Relaxed structures from a DFT study of interstitial H in amorphous In-Ga oxide (In:Ga = 1:5)

They can include metastable forms and reference structures, such as a clean host or a free molecule. Learned potentials proposed many of the starting structures, and made any amorphous part.

A periodic cell (Ga60HIn12O108, charge -1), relaxed in r2SCAN:
181
Lattice="12.9408 0 0 0 12.9408 0 0 0 12.9408" pbc="T T T"
Ga 6.103 5.279 0.155
O 9.516 12.323 0.281
Ga 10.042 1.196 0.431
O 8.304 1.838 0.431
O 5.799 2.054 0.448
O 2.84 2.244 0.426
Ga 7.721 8.367 0.351
O 5.88 8.579 0.351
Ga 5.087 10.288 0.453
H 10.018 7.753 0.658
O 8.52 9.979 0.651
In 2.687 0.247 0.881
O 7.55 4.333 0.86
O 6.452 11.616 0.888
Ga 5.604 0.293 1.132
O 0.142 3.348 1.113
O 12.919 6.085 1.089
O 1.01 8.45 1.06
O 11.701 0.61 1.192
Ga 9.44 4.251 1.242
O 11.685 10.799 1.3
O 10.584 8.18 1.356
O 1.337 11.788 1.392
O 10.425 2.727 1.524
Ga 1.919 3.397 1.524
Ga 1.864 6.774 1.485
O 2.771 5.046 1.589
Ga 7.081 2.611 1.776
O 5.44 5.978 1.778
O 8.012 7.204 1.81
In 2.204 9.943 1.803
Ga 12.109 2.164 2.193
O 10.35 5.527 2.222
In 9.875 10.185 2.182
O 4.369 10.479 2.224
Ga 12.645 12.287 2.156
O 4.199 0.197 2.376
O 6.888 0.862 2.548
O 0.697 1.109 2.744
Ga 4.277 4.846 2.712
O 3.094 8.04 2.68
Ga 12.176 5.866 2.838
Ga 6.554 6.952 2.909
O 5.23 3.26 2.963
Ga 9.634 7.182 2.982
O 8.327 3.251 3.062
O 2.046 3.242 3.385
O 1.171 6.476 3.372
O 9.639 11.877 3.426
Ga 4.386 9.1 3.54
Ga 7.931 12.686 3.551
O 11.429 7.337 3.747
O 9.173 8.938 3.7
Ga 4.909 11.958 3.69
O 6.084 8.485 3.79
O 1.289 9.715 3.764
O 11.282 2.144 3.995
O 6.728 11.377 3.959
O 12.381 11.847 3.97
Ga 9.483 2.314 4.218
O 12.621 4.573 4.168
Ga 1.593 1.604 4.305
Ga 1.619 4.845 4.348
O 3.477 5.292 4.33
Ga 1.834 7.999 4.302
O 6.083 5.852 4.389
O 8.722 6.229 4.385
Ga 4.811 2.258 4.474
In 7.509 4.412 4.61
O 4.131 10.58 4.673
Ga 0.964 11.201 4.84
O 8.536 0.887 4.933
In 7.551 9.655 4.927
O 2.011 12.788 4.927
O 4.87 0.449 4.952
Ga 10.782 11.495 4.963
Ga 12.115 3.183 5.301
O 3.483 8.228 5.274
Ga 11.878 8.236 5.259
O 3.2 2.216 5.503
O 6.213 2.962 5.517
O 9.21 3.616 5.503
In 4.541 6.474 5.617
O 11.737 10.034 5.744
O 0.699 2.304 5.798
O 0.598 7.576 5.818
Ga 9.067 6.854 6.047
O 9.083 10.833 5.97
Ga 3.342 0.322 6.175
O 1.563 4.865 6.268
O 1.731 10.51 6.347
O 10.726 12.85 6.319
O 7.711 8.027 6.388
Ga 3.648 10.013 6.357
O 10.584 7.773 6.513
Ga 8.778 12.611 6.478
O 6.943 12.89 6.663
Ga 6.825 1.801 6.774
O 6.066 9.971 6.872
Ga 2.067 3.07 7.026
O 11.364 3.332 6.956
O 4.023 11.788 7.116
Ga 0.705 6.236 7.167
Ga 9.557 3.735 7.347
O 9.179 5.605 7.43
Ga 5.793 11.717 7.511
O 4.419 6.441 7.623
In 10.592 9.569 7.638
O 8.123 2.674 7.829
O 2.621 1.106 7.862
O 3.723 3.499 7.925
Ga 7.136 8.857 7.926
O 3.186 9.117 7.948
Ga 1.498 9.899 8.033
Ga 10.912 12.837 8.174
O 5.796 1.814 8.305
O 12.107 6.015 8.304
O 9.037 12.829 8.38
O 12.856 9.146 8.549
O 0.99 3.358 8.604
O 1.635 6.88 8.633
Ga 12.104 3.101 8.695
Ga 4.544 4.907 8.688
O 8.57 9.813 8.703
Ga 10.29 6.227 8.796
O 11.2 11.169 8.827
Ga 3.39 7.467 8.913
O 11.804 1.218 9.009
Ga 4.108 1.881 9.018
O 6.366 4.704 9.099
O 10.451 3.881 9.215
O 6.497 7.7 9.206
O 6.348 11.662 9.238
O 1.415 11.316 9.267
Ga 2.191 0.006 9.417
Ga 6.94 2.923 9.365
O 10.484 8.084 9.38
Ga 8.163 11.614 9.453
O 4.001 0.083 9.803
In 12.865 7.402 9.772
O 3.773 5.846 10.041
Ga 7.197 6.126 10
O 9.026 5.919 10.189
In 12.642 10.545 10.27
Ga 1.483 3.015 10.439
O 3.32 2.732 10.505
O 3.757 8.447 10.472
O 1.192 1.054 10.598
Ga 9.437 9.209 10.594
O 8.208 2.867 10.719
O 5.767 2.303 10.824
O 12.498 3.091 10.814
Ga 12.24 1.064 10.878
Ga 9.99 3.218 10.907
Ga 5.313 12.274 10.903
O 8.908 11.01 10.998
In 5.773 8.499 11.097
O 0.778 8.82 11.212
O 11.901 6.521 11.443
O 7.997 8.408 11.422
O 5.596 10.555 11.547
O 12.157 12.203 11.469
O 7.077 12.893 11.461
O 10.563 1.575 11.597
O 1.6 4.496 11.633
Ga 3.2 5.415 11.74
O 6.412 6.35 11.655
O 11.091 9.648 11.667
Ga 7.208 1.758 11.902
Ga 9.827 6.349 11.905
Ga 2.545 8.625 11.87
Ga 4.351 2.531 12.124
O 10.277 4.457 12.334
In 12.56 4.644 12.44
O 4.359 0.06 12.525
O 4.571 4.393 12.499
Ga 10.966 11.355 12.595
Ga 7.905 11.54 12.601
O 2.698 6.937 12.656
In 12.264 8.134 12.93
O 3.223 9.982 12.878

A periodic cell (Ga60HIn12O108, charge -1), relaxed in HSE06:
181
Lattice="12.9408 0 0 0 12.9408 0 0 0 12.9408" pbc="T T T"
Ga 6.169 5.293 0.202
O 9.579 12.295 0.216
O 5.852 8.583 0.326
Ga 10.074 1.182 0.399
O 8.324 1.754 0.412
Ga 7.68 8.391 0.383
Ga 5.081 10.302 0.429
O 5.824 2.038 0.473
O 2.881 2.229 0.45
H 10.064 7.83 0.631
O 8.553 9.973 0.639
O 7.625 4.291 0.821
In 2.761 0.22 0.859
O 6.492 11.586 0.861
Ga 5.656 0.264 1.142
O 0.166 3.34 1.11
Ga 9.5 4.304 1.146
O 12.937 6.078 1.088
O 1.013 8.451 1.091
O 11.7 0.619 1.207
O 10.637 8.197 1.342
O 11.738 10.843 1.346
O 10.421 2.755 1.464
Ga 1.942 3.389 1.533
Ga 1.888 6.787 1.511
O 1.386 11.838 1.465
O 2.789 5.045 1.618
Ga 7.179 2.562 1.738
O 8.036 7.205 1.773
In 2.208 9.951 1.806
O 5.579 5.915 1.887
In 9.916 10.209 2.148
Ga 12.078 2.197 2.189
O 10.371 5.538 2.198
O 4.381 10.457 2.214
Ga 12.681 12.34 2.212
O 4.243 0.169 2.371
O 6.936 0.835 2.531
Ga 4.299 4.848 2.733
O 3.095 8.035 2.685
O 0.609 1.132 2.817
Ga 12.19 5.883 2.837
Ga 9.656 7.197 2.913
O 5.218 3.265 3.041
O 8.286 3.215 3.103
Ga 6.716 6.874 3.065
O 2.047 3.221 3.39
O 1.164 6.491 3.384
O 9.645 11.867 3.424
Ga 4.417 9.065 3.513
O 9.202 8.953 3.641
Ga 7.947 12.681 3.566
O 6.124 8.468 3.75
Ga 4.894 11.932 3.702
O 11.384 7.291 3.801
O 1.308 9.723 3.754
O 11.227 2.201 3.989
O 6.728 11.384 3.968
O 12.404 11.818 4.009
O 12.633 4.563 4.131
Ga 1.562 1.613 4.333
Ga 9.445 2.343 4.279
Ga 1.614 4.838 4.333
O 3.454 5.287 4.327
O 8.547 6.299 4.252
Ga 1.827 8.017 4.312
Ga 4.769 2.229 4.497
O 6.056 5.838 4.542
In 7.373 4.308 4.618
O 4.136 10.535 4.662
In 7.58 9.652 4.817
Ga 1.017 11.196 4.841
O 1.995 12.803 4.938
O 4.82 0.425 4.955
O 8.533 0.876 4.955
Ga 10.792 11.501 4.951
Ga 12.109 3.203 5.284
O 3.475 8.195 5.28
Ga 11.804 8.201 5.322
O 3.172 2.213 5.532
O 9.125 3.668 5.526
O 6.153 2.894 5.575
In 4.455 6.428 5.668
O 0.677 2.324 5.813
O 0.549 7.576 5.817
O 11.614 9.989 5.759
O 9.032 10.843 5.929
Ga 8.927 6.844 5.958
Ga 3.311 0.324 6.193
O 1.548 4.873 6.255
O 7.633 8.086 6.318
O 1.754 10.47 6.333
O 10.703 12.822 6.318
Ga 3.735 9.97 6.384
O 10.442 7.752 6.543
Ga 8.754 12.611 6.482
O 6.912 12.874 6.691
Ga 6.797 1.78 6.843
O 11.339 3.375 6.918
O 5.82 9.934 6.923
Ga 2.066 3.087 7.037
O 3.971 11.8 7.126
Ga 0.689 6.245 7.15
Ga 9.532 3.773 7.378
O 9.127 5.646 7.376
In 10.322 9.668 7.547
Ga 5.732 11.719 7.528
O 4.446 6.436 7.663
O 8.098 2.687 7.843
O 2.619 1.122 7.886
Ga 6.997 8.851 7.872
O 3.715 3.519 7.954
O 3.179 9.085 7.961
Ga 1.525 9.914 8.03
Ga 10.908 12.813 8.169
O 12.068 6.127 8.275
O 5.785 1.83 8.37
O 9.034 12.816 8.373
O 8.38 9.912 8.505
Ga 12.091 3.052 8.644
O 0.968 3.364 8.598
Ga 10.257 6.514 8.602
O 1.674 6.786 8.62
O 0.004 9.106 8.611
Ga 4.563 4.906 8.732
O 11.191 11.128 8.761
Ga 3.398 7.454 8.928
O 11.85 1.174 8.979
Ga 4.088 1.891 9.047
O 6.385 4.717 9.136
O 10.437 3.744 9.174
O 6.514 7.698 9.219
O 1.396 11.335 9.248
O 6.302 11.718 9.241
O 10.374 8.277 9.324
Ga 2.186 0.007 9.421
Ga 6.947 2.943 9.396
Ga 8.113 11.588 9.409
O 3.98 0.105 9.845
In 0.045 7.367 9.779
Ga 7.256 6.141 10.01
O 3.791 5.843 10.078
O 9.104 5.984 10.066
In 12.617 10.51 10.211
Ga 1.49 3.031 10.433
O 3.333 2.763 10.534
O 3.769 8.425 10.489
O 1.215 1.075 10.596
O 8.223 2.85 10.736
Ga 9.488 9.198 10.746
O 12.518 3.087 10.82
Ga 12.275 1.062 10.853
O 5.778 2.336 10.87
Ga 10.014 3.185 10.877
O 8.865 10.96 10.937
Ga 5.311 12.26 10.905
In 5.787 8.488 11.096
O 0.799 8.806 11.241
O 11.995 6.514 11.407
O 12.213 12.188 11.424
O 8.003 8.391 11.464
O 5.57 10.534 11.519
O 7.085 12.874 11.455
O 10.599 1.557 11.575
O 1.624 4.501 11.643
O 6.476 6.326 11.674
O 11.135 9.67 11.712
Ga 3.221 5.427 11.774
Ga 9.921 6.375 11.788
Ga 7.216 1.73 11.895
Ga 2.564 8.63 11.884
Ga 4.382 2.595 12.156
O 10.316 4.477 12.266
In 12.597 4.629 12.434
O 4.602 4.435 12.558
Ga 11.093 11.385 12.63
Ga 7.949 11.533 12.575
O 4.406 12.924 12.555
O 2.712 6.946 12.684
In 12.319 8.093 12.913
O 3.206 10.003 12.883

A periodic cell (Ga60HIn12O108, charge -1), relaxed in r2SCAN:
181
Lattice="12.9408 0 0 0 12.9408 0 0 0 12.9408" pbc="T T T"
Ga 6.164 5.366 0.182
In 12.132 8.203 0.157
O 6.03 8.573 0.244
O 9.547 12.318 0.247
Ga 10.047 1.196 0.426
O 2.878 2.26 0.424
Ga 7.859 8.266 0.404
O 8.308 1.819 0.452
O 5.803 2.052 0.456
Ga 5.146 10.257 0.459
O 8.55 9.951 0.561
In 2.723 0.242 0.842
O 7.561 4.321 0.851
O 6.499 11.604 0.895
O 1.029 8.465 1.009
Ga 5.628 0.271 1.135
O 0.19 3.337 1.113
O 12.913 6.092 1.116
O 11.698 0.623 1.2
Ga 9.403 4.255 1.295
O 11.758 10.857 1.324
O 10.479 2.787 1.414
Ga 1.962 3.401 1.54
Ga 1.863 6.795 1.501
O 1.382 11.822 1.456
O 2.793 5.06 1.61
O 10.696 8.26 1.607
Ga 7.071 2.608 1.78
O 8.039 7.122 1.819
In 2.217 9.945 1.813
O 5.538 5.984 1.857
In 9.925 10.145 2.144
Ga 12.102 2.193 2.187
O 10.374 5.522 2.19
O 4.426 10.425 2.228
Ga 12.669 12.326 2.204
O 4.209 0.168 2.362
O 6.886 0.863 2.553
Ga 4.315 4.879 2.729
O 3.068 8.029 2.693
O 0.642 1.121 2.79
Ga 12.165 5.865 2.879
Ga 9.698 7.229 2.866
O 8.35 3.243 3.047
O 5.255 3.268 2.983
Ga 6.716 6.865 3.084
O 2.089 3.211 3.389
O 1.127 6.494 3.401
O 9.636 11.857 3.381
Ga 4.393 9.048 3.55
Ga 7.934 12.663 3.524
O 9.155 8.931 3.711
Ga 4.881 11.922 3.687
O 6.093 8.439 3.793
O 1.267 9.712 3.755
O 11.239 2.149 3.975
O 11.305 7.118 4.01
O 6.708 11.38 3.953
O 12.382 11.83 4.014
O 12.653 4.486 4.095
O 8.523 6.261 4.232
Ga 1.584 1.604 4.319
Ga 9.454 2.294 4.255
Ga 1.611 4.828 4.337
O 3.442 5.288 4.319
Ga 1.801 8.014 4.333
Ga 4.782 2.223 4.457
O 6.013 5.777 4.495
In 7.436 4.327 4.625
O 4.095 10.548 4.666
In 7.546 9.663 4.84
Ga 0.997 11.199 4.839
O 4.835 0.422 4.941
O 8.508 0.859 4.928
Ga 10.76 11.487 4.941
O 2.007 12.793 4.922
Ga 12.101 3.167 5.282
O 3.459 8.204 5.288
Ga 11.803 8.182 5.391
O 3.188 2.211 5.519
O 6.173 2.895 5.527
O 9.163 3.607 5.514
In 4.461 6.433 5.663
O 0.679 2.296 5.81
O 11.607 9.977 5.776
Ga 8.924 6.86 5.9
O 0.563 7.582 5.875
O 9.045 10.861 5.908
Ga 3.32 0.328 6.182
O 1.537 4.864 6.266
O 7.599 8.054 6.308
O 1.734 10.484 6.337
O 10.697 12.843 6.315
Ga 3.712 9.983 6.397
Ga 8.748 12.615 6.485
O 10.413 7.752 6.656
O 6.905 12.858 6.677
Ga 6.785 1.767 6.803
O 11.348 3.391 6.922
O 5.801 9.934 6.91
Ga 2.043 3.066 7.04
O 3.963 11.812 7.142
Ga 0.706 6.231 7.201
O 9.11 5.624 7.298
Ga 9.526 3.763 7.374
Ga 5.729 11.721 7.545
In 10.348 9.717 7.602
O 4.375 6.432 7.66
O 8.081 2.675 7.829
O 2.581 1.135 7.872
O 3.693 3.509 7.936
Ga 6.989 8.846 7.856
O 3.14 9.09 7.969
Ga 1.474 9.911 8.027
Ga 10.897 12.86 8.173
O 5.756 1.801 8.325
O 12.055 6.114 8.305
Ga 10.247 6.619 8.434
O 8.36 9.95 8.425
O 9.018 12.834 8.384
O 0.953 3.401 8.615
O 12.867 9.122 8.578
Ga 12.078 3.085 8.652
Ga 4.507 4.903 8.723
O 1.638 6.79 8.699
O 11.195 11.19 8.796
O 11.851 1.21 8.993
Ga 4.069 1.894 9.042
Ga 3.371 7.473 8.954
O 6.334 4.674 9.109
O 10.408 3.732 9.185
O 6.448 7.651 9.152
O 1.377 11.339 9.253
O 6.302 11.712 9.261
Ga 2.155 0.02 9.413
Ga 6.919 2.897 9.376
O 10.369 8.283 9.395
Ga 8.127 11.566 9.421
O 3.956 0.116 9.832
In 12.899 7.408 9.818
O 9.056 5.988 9.905
Ga 7.193 6.101 9.926
O 3.827 5.875 10.096
In 12.604 10.523 10.246
Ga 1.469 3.065 10.45
O 3.322 2.813 10.521
O 3.755 8.456 10.506
O 1.207 1.11 10.604
O 8.177 2.895 10.748
O 5.755 2.276 10.837
Ga 12.262 1.085 10.875
O 12.484 3.121 10.87
Ga 9.98 3.156 10.881
H 7.72 8.87 10.859
Ga 9.445 9.128 10.885
Ga 5.304 12.303 10.908
In 5.783 8.557 11.04
O 8.902 10.958 10.956
O 0.783 8.804 11.216
O 12.218 12.229 11.448
Ga 9.97 6.191 11.497
O 11.832 6.565 11.481
O 7.096 12.891 11.468
O 10.558 1.548 11.581
O 1.589 4.561 11.631
O 5.568 10.585 11.552
O 6.665 6.409 11.678
O 11.154 9.716 11.736
Ga 3.214 5.439 11.775
Ga 7.207 1.75 11.922
Ga 2.521 8.631 11.911
Ga 4.377 2.594 12.135
O 9.271 7.695 12.194
O 10.201 4.518 12.268
O 4.39 0.049 12.531
O 4.639 4.462 12.505
In 12.568 4.645 12.492
Ga 11.072 11.43 12.638
Ga 7.935 11.535 12.579
O 2.741 6.95 12.7
O 3.26 9.968 12.908

A periodic cell (Ga60HIn12O108, charge -1), relaxed in HSE06:
181
Lattice="12.9408 0 0 0 12.9408 0 0 0 12.9408" pbc="T T T"
In 12.152 8.196 0.144
Ga 6.178 5.353 0.192
O 6.033 8.582 0.223
O 9.567 12.316 0.216
Ga 10.062 1.192 0.412
O 8.322 1.799 0.432
Ga 7.858 8.272 0.387
O 5.818 2.048 0.473
O 2.884 2.249 0.455
Ga 5.138 10.252 0.451
O 8.565 9.95 0.556
O 7.588 4.307 0.841
In 2.757 0.234 0.857
O 6.501 11.588 0.87
O 1.023 8.459 1.027
Ga 5.652 0.26 1.133
O 0.189 3.336 1.122
O 12.919 6.082 1.113
O 11.693 0.627 1.215
Ga 9.429 4.275 1.251
O 11.766 10.871 1.323
O 10.467 2.788 1.406
Ga 1.865 6.793 1.506
O 1.403 11.841 1.483
Ga 1.958 3.394 1.558
O 2.789 5.052 1.626
O 10.711 8.254 1.581
Ga 7.127 2.579 1.759
O 8.038 7.133 1.806
In 2.214 9.943 1.807
O 5.566 5.951 1.881
In 9.945 10.131 2.123
Ga 12.087 2.2 2.192
O 10.379 5.525 2.181
O 4.42 10.415 2.219
Ga 12.678 12.337 2.215
O 4.24 0.145 2.359
O 6.928 0.837 2.527
Ga 4.31 4.872 2.739
O 3.069 8.031 2.694
O 0.609 1.13 2.823
Ga 9.7 7.229 2.844
Ga 12.169 5.874 2.874
O 5.231 3.27 3.028
O 8.326 3.23 3.067
Ga 6.735 6.859 3.097
O 2.072 3.212 3.406
O 1.131 6.5 3.401
O 9.641 11.822 3.375
Ga 4.399 9.049 3.539
Ga 7.952 12.647 3.522
O 9.162 8.93 3.678
Ga 4.889 11.922 3.701
O 6.101 8.441 3.776
O 1.294 9.722 3.754
O 11.217 2.191 3.977
O 11.303 7.129 3.992
O 6.714 11.381 3.96
O 12.389 11.812 4.018
O 12.651 4.509 4.104
O 8.511 6.263 4.218
Ga 1.561 1.612 4.339
Ga 9.435 2.306 4.274
Ga 1.609 4.837 4.342
O 3.439 5.296 4.326
Ga 1.808 8.021 4.324
Ga 4.765 2.232 4.491
O 6.023 5.797 4.535
In 7.393 4.307 4.615
O 4.107 10.541 4.664
In 7.566 9.655 4.8
Ga 1.011 11.201 4.838
O 4.809 0.427 4.943
O 8.527 0.839 4.918
Ga 10.761 11.48 4.936
O 1.992 12.805 4.939
Ga 12.096 3.189 5.28
O 3.46 8.201 5.284
Ga 11.789 8.174 5.388
O 3.171 2.215 5.541
O 9.111 3.609 5.529
O 6.16 2.887 5.556
In 4.45 6.437 5.665
O 0.664 2.314 5.822
O 11.574 9.963 5.773
Ga 8.903 6.855 5.891
O 0.551 7.583 5.863
O 9.026 10.859 5.896
Ga 3.307 0.33 6.192
O 1.527 4.872 6.27
O 7.601 8.076 6.289
O 1.736 10.484 6.339
O 10.69 12.823 6.311
Ga 3.72 9.983 6.398
Ga 8.738 12.608 6.476
O 10.394 7.751 6.645
O 6.899 12.877 6.693
Ga 6.777 1.78 6.843
O 11.325 3.397 6.912
O 5.775 9.934 6.936
Ga 2.038 3.077 7.046
O 3.964 11.815 7.136
Ga 0.703 6.248 7.195
O 9.11 5.636 7.296
Ga 9.51 3.775 7.378
Ga 5.725 11.723 7.546
In 10.312 9.722 7.582
O 4.375 6.427 7.656
Ga 6.978 8.844 7.842
O 2.586 1.132 7.884
O 8.076 2.686 7.854
O 3.676 3.515 7.962
O 3.14 9.086 7.966
Ga 1.487 9.919 8.032
Ga 10.894 12.842 8.163
O 12.056 6.147 8.301
O 5.748 1.831 8.356
Ga 10.249 6.639 8.421
O 8.342 9.952 8.407
O 9.021 12.812 8.373
Ga 12.068 3.066 8.628
O 0.937 3.387 8.615
O 12.898 9.12 8.602
Ga 4.513 4.907 8.726
O 1.64 6.789 8.691
O 11.202 11.17 8.769
Ga 3.371 7.467 8.948
O 11.833 1.202 8.985
Ga 4.058 1.899 9.057
O 6.336 4.69 9.126
O 6.457 7.656 9.149
O 10.418 3.729 9.183
O 1.379 11.341 9.256
O 6.3 11.727 9.259
Ga 2.158 0.018 9.417
Ga 6.916 2.919 9.399
O 10.349 8.303 9.375
Ga 8.117 11.557 9.411
O 3.954 0.121 9.844
In 12.922 7.407 9.819
O 9.065 5.998 9.898
Ga 7.202 6.118 9.938
O 3.814 5.865 10.094
In 12.604 10.521 10.232
Ga 1.465 3.062 10.447
O 3.316 2.799 10.544
O 3.76 8.435 10.505
O 1.2 1.111 10.587
O 8.19 2.879 10.749
Ga 12.265 1.085 10.86
O 5.761 2.301 10.864
O 12.491 3.119 10.884
Ga 9.989 3.157 10.876
H 7.694 8.874 10.876
Ga 9.464 9.133 10.883
O 8.885 10.942 10.943
Ga 5.299 12.301 10.913
In 5.782 8.572 11.03
O 0.787 8.793 11.225
O 12.221 12.226 11.428
Ga 9.989 6.203 11.479
O 11.846 6.573 11.475
O 5.515 10.582 11.537
O 7.089 12.884 11.473
O 10.573 1.555 11.577
O 1.593 4.558 11.627
O 6.672 6.397 11.689
O 11.17 9.721 11.73
Ga 3.217 5.436 11.776
Ga 7.21 1.74 11.916
Ga 2.528 8.62 11.907
Ga 4.38 2.597 12.158
O 9.268 7.7 12.168
O 10.213 4.531 12.254
O 4.398 0.056 12.54
O 4.639 4.466 12.519
In 12.59 4.639 12.492
Ga 11.097 11.431 12.634
Ga 7.951 11.533 12.576
O 2.733 6.942 12.702
O 3.246 9.955 12.912

A periodic cell (Ga60HIn12O108, charge -1), relaxed in r2SCAN:
181
Lattice="12.9408 0 0 0 12.9408 0 0 0 12.9408" pbc="T T T"
O 3.255 10.014 0.002
Ga 6.096 5.307 0.051
O 9.574 12.336 0.074
In 12.23 8.197 0.181
O 6.094 8.623 0.243
Ga 10.01 1.243 0.361
O 5.799 2.051 0.412
O 2.84 2.225 0.41
Ga 5.149 10.291 0.447
O 8.263 1.776 0.464
Ga 7.92 8.365 0.456
O 8.534 10.044 0.693
In 2.74 0.197 0.769
O 7.502 4.339 0.779
O 6.474 11.646 0.845
O 1.149 8.479 0.964
Ga 5.64 0.313 1.137
O -0.001 6.13 1.113
O 11.631 0.623 1.2
O 10.536 2.884 1.215
O 0.215 3.363 1.178
O 10.591 8.277 1.396
O 11.81 10.878 1.381
Ga 9.305 4.222 1.467
Ga 1.967 6.761 1.536
Ga 2.007 3.394 1.573
O 5.367 6.099 1.56
O 1.393 11.864 1.55
O 2.843 5.035 1.679
Ga 6.953 2.688 1.842
O 8.108 7.116 1.787
In 2.255 9.974 1.884
Ga 12.011 2.243 2.184
O 10.398 5.523 2.237
In 9.98 10.194 2.167
O 4.476 10.401 2.241
O 4.202 0.129 2.318
Ga 12.663 12.398 2.269
O 6.857 0.899 2.589
O 3.115 8.027 2.703
O 5.141 3.158 2.84
Ga 4.454 4.919 2.792
Ga 6.585 6.855 2.756
Ga 9.793 7.281 2.812
O 0.462 1.155 2.904
O 8.364 3.327 2.917
Ga 12.24 5.867 2.881
O 2.077 3.168 3.418
O 1.202 6.474 3.405
O 9.638 11.91 3.392
Ga 4.449 9.007 3.573
Ga 7.941 12.735 3.565
O 6.166 8.395 3.709
O 9.237 8.934 3.688
Ga 4.894 11.876 3.65
O 1.277 9.659 3.778
O 11.036 2.325 3.942
O 11.463 7.289 3.855
O 6.742 11.389 3.92
O 6.011 5.616 3.967
O 12.362 11.789 4.036
O 12.686 4.529 4.135
Ga 9.222 2.51 4.305
O 8.839 6.282 4.332
Ga 1.541 1.591 4.351
Ga 4.741 2.143 4.352
Ga 1.681 4.81 4.362
O 3.5 5.265 4.391
H 9.099 5.337 4.356
Ga 1.878 7.968 4.368
O 4.125 10.506 4.665
In 7.59 9.664 4.76
Ga 0.976 11.159 4.849
O 4.79 0.355 4.897
O 1.961 12.767 4.92
O 8.5 0.927 4.998
Ga 10.75 11.495 4.966
Ga 12.075 3.159 5.229
O 3.557 8.14 5.299
O 6.176 2.694 5.394
Ga 11.873 8.201 5.371
O 3.177 2.169 5.508
O 8.928 3.869 5.508
In 6.878 4.635 5.743
In 4.7 6.392 5.667
O 0.629 2.287 5.83
O 11.651 9.993 5.809
O 0.604 7.553 5.89
O 9.059 10.862 5.867
Ga 8.973 6.926 6.031
Ga 3.303 0.302 6.157
O 1.536 4.831 6.292
O 7.624 8.105 6.283
O 1.74 10.424 6.315
Ga 3.721 9.921 6.388
O 10.693 12.806 6.386
Ga 8.75 12.594 6.506
O 10.513 7.756 6.667
O 6.896 12.769 6.664
Ga 6.759 1.667 6.751
O 11.269 3.37 6.854
O 5.776 9.901 6.916
Ga 2.045 3.052 7.046
O 3.921 11.786 7.124
Ga 0.728 6.204 7.221
Ga 9.491 3.781 7.347
O 9.126 5.67 7.386
Ga 5.678 11.688 7.529
In 10.459 9.713 7.625
O 4.368 6.548 7.708
O 8.04 2.677 7.761
O 2.58 1.159 7.855
O 3.693 3.537 7.947
Ga 7.018 8.896 7.851
O 3.137 9.123 8.003
Ga 1.488 9.946 8.03
Ga 10.852 12.852 8.244
O 5.751 1.79 8.281
O 12.081 6.086 8.352
O 8.439 9.951 8.38
O 8.972 12.823 8.428
Ga 10.296 6.563 8.521
Ga 12.045 3.07 8.571
O 0.911 3.401 8.602
O 12.865 9.186 8.595
Ga 4.511 4.97 8.68
O 1.604 6.811 8.728
O 11.845 1.214 8.983
Ga 4.081 1.916 9.036
Ga 3.32 7.497 8.973
O 11.11 11.194 8.952
O 10.397 3.736 9.14
O 6.344 4.701 9.096
O 1.374 11.394 9.222
O 6.263 11.642 9.234
Ga 6.904 2.895 9.344
O 6.633 7.833 9.317
Ga 2.158 0.071 9.399
O 10.459 8.275 9.404
Ga 8.081 11.52 9.419
O 3.964 0.114 9.797
In 12.88 7.452 9.832
O 9.069 5.988 9.937
Ga 7.211 6.126 9.903
O 3.827 5.894 10.099
In 12.673 10.594 10.284
Ga 1.435 3.094 10.441
O 3.285 2.799 10.507
O 1.198 1.14 10.582
O 3.617 8.474 10.55
O 8.16 2.913 10.722
O 5.744 2.242 10.789
Ga 12.255 1.145 10.874
O 12.463 3.127 10.907
Ga 9.965 3.222 10.866
Ga 9.694 9.197 10.859
Ga 5.305 12.267 10.869
O 8.564 10.633 10.961
In 5.601 8.451 11.117
O 0.744 8.835 11.256
O 7.129 12.862 11.391
O 10.513 1.568 11.51
Ga 9.928 6.28 11.547
O 11.772 6.69 11.525
O 5.535 10.527 11.515
O 12.312 12.296 11.494
O 1.529 4.6 11.61
O 6.544 6.434 11.596
Ga 3.18 5.416 11.749
O 11.208 9.823 11.775
Ga 7.207 1.74 11.901
O 8.994 7.83 11.935
Ga 2.449 8.631 12.033
Ga 4.346 2.531 12.1
O 10.213 4.594 12.209
O 4.586 4.391 12.419
O 4.404 0.067 12.471
In 12.508 4.618 12.548
Ga 7.932 11.539 12.579
O 2.786 6.925 12.722
Ga 11.191 11.539 12.719
